Relaxed surfaces of ZnAl4P2Se4 (C222)

Miller indices refer to the conventional cell with roughly a = 5.5 Å, b = 15.9 Å, c = 5.5 Å. A slab's termination, or an adsorbate's site, needn't be the most stable one. Unless it was free, the lattice is the bulk crystal's, which may come from another functional.

A (010) slab (16 Al, 8 P, 16 Se and 4 Zn atoms), relaxed in r2SCAN:
44
Lattice="5.4698 0 0 0 10.9336 0 0 0 30.697" pbc="T T F"
Zn 0 0 8.142
Se 1.588 1.59 8.342
Se 4.071 4.076 8.298
Se 1.399 6.857 8.298
Se 3.882 9.343 8.342
Al 2.735 5.467 9.694
Al 5.415 2.911 9.798
Al 0.055 8.023 9.798
Al 2.735 0 9.864
P 4.147 1.374 11.144
P 1.323 9.56 11.144
P 1.394 4.142 11.174
P 4.075 6.792 11.174
Al 0 0 12.544
Al 2.731 2.739 12.511
Al 0 5.467 12.54
Al 2.739 8.195 12.511
Se 1.453 1.286 13.966
Se 4.03 4.154 13.975
Se 1.439 6.78 13.975
Se 4.016 9.647 13.966
Zn 0 2.721 15.349
Zn 0 8.213 15.349
Se 4.016 1.286 16.731
Se 1.439 4.154 16.722
Se 4.03 6.78 16.722
Se 1.453 9.647 16.731
Al 0 0 18.153
Al 2.739 2.739 18.186
Al 0 5.467 18.157
Al 2.731 8.195 18.186
P 4.075 4.142 19.523
P 1.394 6.792 19.523
P 1.323 1.374 19.553
P 4.147 9.56 19.553
Al 2.735 0 20.833
Al 0.055 2.911 20.899
Al 5.415 8.023 20.899
Al 2.735 5.467 21.003
Se 3.882 1.59 22.355
Se 1.399 4.076 22.399
Se 4.071 6.857 22.399
Se 1.588 9.343 22.355
Zn 0 0 22.556

A (010) slab (16 Al, 8 P, 16 Se and 4 Zn atoms), relaxed in r2SCAN with the first 14 atoms held:
44
Lattice="5.4698 0 0 0 10.9336 0 0 0 29.3172" pbc="T T F"
Al 0 0 12.521
Al 2.735 2.733 12.529
Al 0 5.467 12.521
Al 2.735 8.2 12.529
Se 1.438 1.292 13.969
Se 4.031 4.174 13.969
Se 1.438 6.759 13.969
Se 4.031 9.641 13.969
Zn 0 2.733 15.349
Zn 0 8.2 15.349
Se 4.031 1.292 16.728
Se 1.438 4.174 16.728
Se 4.031 6.759 16.728
Se 1.438 9.641 16.728
Zn 1.238 4.322 5.643
Zn 0 0.003 8.114
Se 1.589 1.589 8.333
Se 4.072 4.078 8.296
Se 1.397 6.857 8.298
Se 3.884 9.346 8.335
Al 2.734 5.467 9.699
Al 5.421 2.906 9.794
Al 0.049 8.029 9.796
Al 2.734 0 9.858
P 4.142 1.377 11.14
P 1.329 9.556 11.142
P 1.4 4.132 11.174
P 4.069 6.802 11.173
Al 2.735 8.199 18.149
Al 0.063 0.061 18.166
Al 2.735 2.734 18.21
Al 5.406 5.405 18.166
P 1.315 6.799 19.458
P 4.154 9.601 19.457
P 1.402 1.37 19.622
P 4.068 4.098 19.622
Al 0 8.2 20.797
Al 2.933 0.057 20.908
Al 2.536 5.409 20.909
Al 0 2.733 21.049
Se 3.623 7.312 22.28
Se 1.846 9.088 22.28
Se 4.315 1.165 22.435
Se 1.155 4.301 22.435

A (041) slab (16 Al, 8 P, 16 Se and 4 Zn atoms), relaxed in r2SCAN:
44
Lattice="5.4668 0 0 -2.7334 13.7794 0 0 0 26.6293" pbc="T T F"
Se 4.162 6.021 6.88
P 4.2 2.128 7.327
Se 1.035 12.099 7.357
Al 3.129 4.117 7.694
Al 2.989 0.33 8.123
Se 1.434 8.264 8.498
Zn 0.222 10.378 8.68
Al -0.017 6.327 8.83
P 1.336 4.387 9.176
Al -0.057 2.448 9.317
Se 1.195 0.393 9.687
Se -1.521 10.512 10.33
Al 2.711 8.431 10.544
P 4.095 6.534 10.797
Al 2.704 4.626 11.097
Se 4.148 2.714 11.41
Zn 2.663 0.77 11.649
Se 1.375 12.551 11.871
Al -0.059 10.648 12.258
P 1.321 8.73 12.454
Al -0.044 6.811 12.734
Se 1.244 4.785 13.011
Se 1.244 1.062 13.619
Al 2.689 12.815 13.896
P -1.412 10.896 14.175
Al 2.674 8.978 14.371
Se -1.358 7.075 14.758
Zn 2.663 5.076 14.98
Se 4.148 3.132 15.219
Al 2.704 1.221 15.533
P 1.362 13.092 15.832
Al -0.023 11.195 16.086
Se 1.213 9.114 16.299
Se 1.195 5.453 16.942
Al -0.057 3.398 17.312
P 1.336 1.46 17.454
Al 2.717 13.299 17.799
Zn 2.955 9.248 17.949
Se -1.299 11.362 18.132
Al 2.989 5.517 18.506
Al 3.129 1.73 18.936
P 4.2 3.719 19.303
Se 3.768 7.527 19.273
Se 1.429 13.605 19.749
